Relaxed surfaces of BeSnP2 (I-42d)

Miller indices refer to the conventional cell with roughly a = 5.4 Å, c = 10.8 Å. A slab's termination, or an adsorbate's site, needn't be the most stable one. Unless it was free, the lattice is the bulk crystal's, which may come from another functional.

A (112) slab (8 Be, 16 P and 8 Sn atoms), relaxed in r2SCAN with the first 16 atoms held:
32
Lattice="6.6467 0 0 0 7.6479 0 0 0 24.6056" pbc="T T F"
P 2.325 3.628 10.268
P 5.648 5.932 10.268
P 2.099 0.196 10.589
P 5.422 1.716 10.589
Be 0 0 11.21
Be 3.323 1.912 11.21
Sn 0 3.824 11.21
Sn 3.323 5.736 11.21
P 3.448 2.108 13.395
P 0.125 7.452 13.395
P 6.545 4.02 13.716
P 3.222 5.54 13.716
Sn 4.447 0 14.338
Sn 1.123 1.912 14.338
Be 4.447 3.824 14.338
Be 1.123 5.736 14.338
P 0.327 2.082 6.947
P 3.651 7.478 6.947
Be 1.101 3.788 7.89
Be 4.424 5.772 7.89
Sn 1.459 0.117 8.109
Sn 4.783 1.795 8.109
P 3.216 3.92 8.167
P 6.539 5.64 8.167
P 4.673 3.722 16.461
P 1.35 5.838 16.461
P 4.441 0.12 16.843
P 1.118 1.792 16.843
Be 2.299 0.015 16.888
Be 5.623 1.897 16.888
Sn 2.45 3.874 17.797
Sn 5.773 5.686 17.797

A (110) slab (6 Be, 12 P and 6 Sn atoms), relaxed in r2SCAN:
24
Lattice="6.6467 0 0 -2.2467 6.2554 0 0 0 24.2323" pbc="T T F"
P 0.101 2.486 7.08
P 1.976 5.341 7.267
Sn 6.379 0.099 7.694
Be 1.984 3.28 7.773
P 3.258 2.147 9.051
Sn -1.07 3.106 9.222
Be 1.178 6.213 9.166
P -0.912 5.595 9.444
P 2.361 5.605 10.94
Sn 2.268 3.096 11.176
Be -2.183 6.226 11.179
P -0.064 2.158 11.347
P -1.188 5.286 12.886
Be -1.059 3.099 13.053
Sn 1.145 6.224 13.056
P 3.485 2.477 13.293
P 0.211 2.468 14.788
Sn -2.193 6.234 15.011
Be 2.302 3.086 15.066
P 2.135 5.275 15.181
Be 3.108 0.153 16.459
Sn 5.256 3.227 16.538
P 3.1 2.213 16.965
P -1.023 5.614 17.152

A (100) slab (8 Be, 16 P and 8 Sn atoms), relaxed in r2SCAN:
32
Lattice="5.4079 0 0 0 10.873 0 0 0 25.6508" pbc="T T F"
P 2.194 1.853 7.251
P 3.6 3.573 7.459
Sn 3.124 10.692 8.731
Sn 0.166 2.579 8.761
Be 3.013 4.971 8.975
Be 4.847 8.703 9.191
P 3.983 6.807 9.73
P 1.098 9.678 10.049
P 1.579 4.087 10.199
P 4.143 1.346 10.476
Sn 2.587 8.182 11.43
Be 0.042 0.034 11.527
Be 2.772 2.716 11.488
Sn 5.353 5.475 11.461
P 1.417 1.378 12.573
P 4.321 9.506 12.788
P 3.791 4.069 12.862
P 1.287 6.815 13.078
Be 2.662 5.47 14.124
Sn 2.759 0.039 14.189
Sn 0.117 2.746 14.221
Be 5.34 8.153 14.162
P 3.969 6.783 15.174
P 1.125 9.523 15.452
P 1.606 4.242 15.602
P 4.129 1.371 15.921
Be 3.265 3.266 16.46
Be 5.099 10.408 16.675
Sn 4.987 5.255 16.919
Sn 2.538 8.016 16.889
P 4.512 9.01 18.192
P 0.51 7.289 18.399

A (001) slab (12 Be, 24 P and 12 Sn atoms), relaxed in r2SCAN:
48
Lattice="5.4079 0 0 0 10.8158 0 0 0 30.5895" pbc="T T F"
P 3.353 1.792 7.181
P 1.996 3.599 7.171
Sn 5.382 2.699 8.423
Sn 0.566 8.731 8.358
Be 2.925 0.435 8.785
Be 2.453 4.94 8.78
P 1.571 6.728 9.693
P 3.841 9.478 9.695
P 1.456 1.335 9.963
P 3.892 4.039 9.975
Be 2.713 8.094 11.086
Be 2.67 2.701 11.244
Sn 0.02 5.492 11.239
Sn 5.314 10.777 11.303
P 1.351 9.138 12.541
P 3.974 1.615 12.62
P 1.339 3.811 12.585
P 4.026 7.09 12.559
Be 5.371 2.71 13.928
Sn 2.7 5.43 13.928
Be 5.4 8.113 13.927
Sn 2.646 10.785 13.961
P 1.014 1.352 15.295
P 4.319 4.068 15.293
P 1.056 6.76 15.295
P 4.319 9.452 15.296
Sn 2.646 2.735 16.628
Be 5.4 5.407 16.662
Sn 2.7 8.09 16.662
Be 5.371 10.81 16.661
P 3.974 1.089 17.97
P 1.351 4.381 18.048
P 4.026 6.43 18.031
P 1.339 9.709 18.005
Be 2.67 0.003 19.345
Sn 5.314 2.743 19.286
Sn 0.02 8.028 19.35
Be 2.713 5.426 19.504
P 1.456 1.369 20.626
P 3.892 9.48 20.614
P 3.841 4.042 20.894
P 1.571 6.792 20.897
Be 2.925 2.269 21.805
Be 2.453 8.579 21.809
Sn 5.382 0.005 22.166
Sn 0.566 4.789 22.231
P 3.353 0.912 23.408
P 1.996 9.921 23.419

A (211) slab (20 Be, 40 P and 20 Sn atoms), relaxed in r2SCAN with the first 28 atoms held:
80
Lattice="10.1325 0 0 -0.0612 13.2932 0 0 0 26.0839" pbc="T T F"
Be 1.443 2.207 11.271
Be 1.413 8.853 11.271
P 1.935 4.308 11.688
P 1.904 10.954 11.688
Sn 7.953 3.313 11.862
Sn 7.922 9.96 11.862
P 8.741 5.642 12.399
P 8.71 12.288 12.399
Sn 4.329 4.42 12.452
Sn 4.299 11.067 12.452
P 5.296 0.102 12.626
P 5.265 6.749 12.626
Be 0.706 5.527 13.042
Be 0.676 12.173 13.042
P 1.377 0.982 13.095
P 1.346 7.628 13.095
Be 7.216 6.633 13.632
Be 7.185 13.28 13.632
P 7.738 2.088 14.048
P 7.707 8.734 14.048
Sn 3.623 1.093 14.222
Sn 3.593 7.74 14.222
Sn 0 2.2 14.813
P 4.411 3.422 14.76
Sn -0.031 8.847 14.813
P 4.38 10.068 14.76
P 0.936 4.529 14.987
P 0.905 11.175 14.987
Sn 6.44 8.014 7.167
P 3.538 11.473 7.633
Sn 3.944 2.241 7.674
P 3.862 4.742 7.803
P 6.79 2.448 7.922
Sn 3.841 9.015 7.965
P 9.791 5.281 8.257
Be 5.473 11.986 8.306
P 9.865 12.087 8.308
Be 8.765 3.402 8.67
P 6.676 10.259 8.75
Be 5.7 4.238 8.976
Be 8.878 10.357 8.976
P 6.36 0.553 9.11
P 6.205 6.422 9.246
Sn 2.003 5.376 9.364
Sn 1.997 12.219 9.456
P 2.95 1.257 9.97
Sn 8.59 6.565 10.04
P 2.823 7.795 9.961
Sn 8.57 13.287 10.061
P 9.604 2.285 10.265
P 9.598 8.894 10.29
Be 4.946 7.54 10.635
Be 5.006 1.132 10.735
P 5.739 9.638 10.711
P 5.667 3.19 10.841
Be 6.51 3.284 15.45
P 7.177 5.379 15.516
Be 6.49 9.949 15.478
P 7.052 12.087 15.571
Be 2.833 4.418 15.987
Be 2.792 11.147 16.038
P 3.442 13.211 16.449
P 3.427 6.587 16.464
Sn 9.347 12.032 16.596
Sn 9.467 5.337 16.672
P 0.023 1.084 17.096
Sn 5.886 6.89 17.109
P 0.023 7.671 17.079
Be 2.116 1.271 17.288
Be 2.071 7.989 17.371
P 6.742 2.409 17.492
P 6.669 9.178 17.613
Sn 5.803 13.128 17.659
P 2.322 3.295 17.843
P 2.049 10.041 17.789
Be 8.769 9.03 17.86
Be 8.939 2.584 17.962
Sn 4.942 4.093 18.32
P 0.041 10.55 18.477
P 0.283 4.026 18.672

A (102) slab (12 Be, 24 P and 12 Sn atoms), relaxed in r2SCAN:
48
Lattice="5.4079 0 0 0 15.3363 0 0 0 24.2586" pbc="T T F"
P 1.36 4.043 7.056
P 1.601 7.648 7.148
P 1.069 15.285 7.189
P 1.195 11.197 7.274
Sn 2.445 1.922 7.721
Be 2.451 5.81 7.733
Be 2.445 9.513 7.741
Sn 2.406 13.223 7.699
P 4.126 9.804 9.035
Sn 0.111 7.701 9.095
Sn 0.075 3.894 9.249
Be 0.08 11.505 9.187
P 4.396 13.413 9.223
Be 0.075 15.316 9.227
P 3.868 5.797 9.296
P 4.191 1.725 9.468
P 1.436 0.191 10.959
Be 2.772 1.933 11.199
P 1.701 3.845 11.181
Be 2.773 5.777 11.213
Sn 2.776 9.558 11.156
P 1.145 11.5 11.151
Sn 2.782 13.405 11.195
P 1.381 7.478 11.311
P 4.084 5.972 12.948
Be 0.069 7.673 13.046
Sn 0.079 0.044 13.063
P 3.849 1.95 13.107
Sn 0.072 3.892 13.102
P 4.405 9.604 13.078
Be 0.068 11.517 13.059
P 4.14 13.258 13.3
P 1.487 11.725 14.79
P 1.692 0.036 15.035
P 1.164 7.653 14.962
Sn 2.779 9.555 15.009
Be 2.779 13.47 15.031
Be 2.784 1.944 15.071
P 1.422 3.646 15.223
Sn 2.815 5.749 15.163
Be 5.149 3.936 16.518
Be 5.155 7.64 16.525
Sn 5.149 11.527 16.538
Sn 5.11 0.227 16.559
P 3.899 2.253 16.985
P 4.305 5.802 17.11
P 3.773 13.501 17.069
P 4.064 9.406 17.203

A (116) slab (14 Be, 28 P and 14 Sn atoms), relaxed in r2SCAN with the first 24 atoms held:
56
Lattice="7.6479 0 0 0 12.6948 0 0 0 24.5989" pbc="T T F"
Sn 0 2.328 10.415
Be 3.824 2.328 10.415
Sn 1.912 8.676 10.415
Be 5.736 8.676 10.415
P 0.196 4.815 10.741
P 1.716 11.163 10.741
P 3.628 4.461 10.909
P 5.932 10.808 10.909
Be 1.912 5.22 12.053
Sn 5.736 5.22 12.053
Be 0 11.567 12.053
Sn 3.824 11.567 12.053
P 4.02 1.36 12.378
P 5.54 7.707 12.378
P 7.452 1.005 12.546
P 2.108 7.352 12.546
Sn 1.912 1.764 13.69
Be 5.736 1.764 13.69
Sn 0 8.112 13.69
Be 3.824 8.112 13.69
P 1.716 4.252 14.016
P 0.196 10.599 14.016
P 5.932 3.897 14.184
P 3.628 10.244 14.184
P 1.77 5.503 7.349
P 0.142 11.85 7.349
Sn 1.033 3.159 7.396
P 5.97 5.206 7.394
Sn 0.879 9.507 7.396
P 3.59 11.553 7.394
Be 6.131 3.216 7.731
Be 3.429 9.563 7.731
Sn 3.885 5.649 8.645
Sn 5.675 11.997 8.645
Be 0.001 5.812 8.691
Be 1.911 12.159 8.691
P 2.111 1.63 9.203
P 5.521 1.824 9.165
P 7.449 7.977 9.203
P 4.039 8.171 9.165
Be 0.092 4.535 15.335
Be 1.82 10.883 15.335
Sn 3.797 4.593 15.39
Sn 5.763 10.941 15.39
P 5.464 0.803 15.731
P 4.096 7.15 15.731
P 2.021 0.307 15.835
P 7.539 6.654 15.835
Be 3.587 1.498 16.55
Be 5.973 7.846 16.55
Sn 0.019 1.566 16.639
Sn 1.893 7.914 16.639
P 0.873 3.707 17.41
P 1.039 10.054 17.41
P 3.068 3.34 17.476
P 6.492 9.687 17.476

A (213) slab (12 Be, 24 P and 12 Sn atoms), relaxed in r2SCAN with the first 19 atoms held:
48
Lattice="6.6467 0 0 2.2 11.8906 0 0 0 25.9956" pbc="T T F"
Sn 7.77 8.401 10.809
P 6.545 10.598 10.764
P 1.022 0.173 11.163
Be 4.447 10.245 11.312
P 4.571 2.102 11.357
Be 5.57 0.199 11.815
P 1.248 4.326 11.963
Sn 2.247 2.044 12.318
Sn 5.57 3.888 12.82
P 4.345 6.086 12.775
P 7.669 7.552 13.175
Be 2.247 5.733 13.323
P 4.571 9.481 13.368
Be 5.57 7.578 13.826
P 7.895 11.704 13.975
Sn 2.247 9.422 14.329
P 2.145 1.574 14.787
Sn 5.57 11.267 14.832
P 5.469 3.04 15.187
P 5.175 9.333 6.887
P 2.059 11.127 7.23
P 3.017 1.396 7.705
Be 5.96 7.864 7.972
Be 3.392 9.62 7.995
Sn 6.399 11.086 8.215
Be 3.886 2.989 8.712
Sn 0.788 0.96 8.762
P 2.787 4.737 8.933
P 6.568 6.558 9.431
P 5.843 2.926 9.463
Be 7.472 4.59 9.867
P 3.407 8.788 9.975
Sn 4.15 6.382 10.228
Be 6.672 1.23 15.327
P 2.297 4.963 15.356
Be 3.366 3.106 15.698
P 5.735 7.163 15.99
Sn 6.611 4.811 16.565
Sn 3.467 6.552 16.911
Be 6.719 8.807 16.929
P 2.224 8.89 16.903
P 5.583 10.581 17.277
P 0.26 0.622 17.431
Be 3.446 10.622 17.393
P 3.59 2.903 17.855
P 4.532 4.702 18.573
Sn 1.099 2.754 18.704
Sn 4.66 0.527 18.805

A (111) slab (12 Be, 24 P and 12 Sn atoms), relaxed in r2SCAN with the first 19 atoms held:
48
Lattice="7.6479 0 0 -3.824 11.5258 0 0 0 24.8363" pbc="T T F"
Be 1.912 1.93 10.482
Sn 5.736 1.93 10.482
P 1.716 9.04 10.747
P -1.716 8.91 11.118
Be 0 10.257 11.383
Sn 3.824 10.257 11.383
P 4.02 5.841 11.649
P -0.196 5.711 12.019
Be -1.912 7.059 12.285
Sn 1.912 7.059 12.285
P 1.716 2.643 12.551
P 5.932 2.513 12.921
Be 0 3.86 13.187
Sn 3.824 3.86 13.187
P 0.196 10.97 13.453
P 3.628 10.84 13.823
Sn 1.912 0.661 14.089
Be 5.736 0.661 14.089
P -2.108 7.771 14.355
P -2.082 10.218 7.113
P 2.183 10.051 7.311
P 0.23 7.021 7.957
Sn 0.081 10.993 8.046
Be 3.869 11.035 8.13
Sn -1.865 8.193 8.626
P 3.605 6.976 8.744
Be 1.882 8.285 8.653
P 5.58 3.826 8.875
Be 3.888 5.015 9.525
Sn -0.005 5.098 9.525
P 2.133 3.805 9.565
P 0.203 0.727 9.866
P 3.63 0.596 10.255
P 2.156 7.642 14.734
Sn 0.008 8.961 14.978
Be 3.867 9.011 15.043
P 0.158 4.525 15.317
Be 1.938 5.641 15.445
P 3.706 4.461 15.673
Sn -1.842 5.919 16.065
P 5.715 1.472 16.19
Be 3.834 2.406 16.326
P 2.072 1.268 16.532
Be -1.835 10.746 17.129
P 4.112 9.467 17.214
Sn 2.031 10.727 17.16
Sn 0.08 2.788 17.265
P -0.118 9.485 17.435

A (101) slab (12 Be, 24 P and 12 Sn atoms), relaxed in r2SCAN with the first 24 atoms held:
48
Lattice="6.6467 0 0 -2.2467 9.8803 0 0 0 29.4114" pbc="T T F"
Be 4.447 0.98 11.377
Be 0 5.92 11.377
P 3.222 2.701 11.982
P -1.225 7.641 11.982
Be 1.123 2.46 12.587
Be 3.323 7.4 12.587
P 0.125 4.384 12.944
P 2.325 9.325 12.944
Sn 4.447 3.94 13.798
Sn 0 8.88 13.798
P 1.248 1.228 14.403
P 3.448 6.168 14.403
Sn 5.57 0.479 15.008
Sn 1.123 5.42 15.008
P 4.345 2.505 15.862
P -0.101 7.445 15.862
Be 2.247 1.959 16.219
Be 4.447 6.9 16.219
P 1.022 3.681 16.824
P 3.222 8.621 16.824
Be 5.57 3.439 17.429
Be 1.123 8.38 17.429
P 2.371 0.424 17.786
P 4.571 5.364 17.786
P 1.131 6.293 7.356
P 2.016 4.349 7.8
P 4.652 8.364 7.996
Be -0.817 6.61 8.198
Sn 2.348 7.92 8.964
Sn 0.261 3.175 9.214
P 3.551 0.29 9.474
P -1.152 5.138 9.629
Sn -0.971 9.325 10.076
Sn 3.159 4.484 10.204
P -0.057 1.441 10.983
P 2.073 6.529 11.071
Sn 2.267 4.859 18.646
Sn -2.166 9.864 18.637
P 5.635 2.18 19.213
P 1.153 7.09 19.251
Sn 3.483 1.001 20.005
Sn -1.21 6.436 19.951
Be 2.307 8.391 20.407
P 2.166 3.221 20.674
Be -0.027 3.299 20.725
P 4.339 8.562 20.799
Be 3.846 4.081 21.448
P -0.988 4.813 21.867
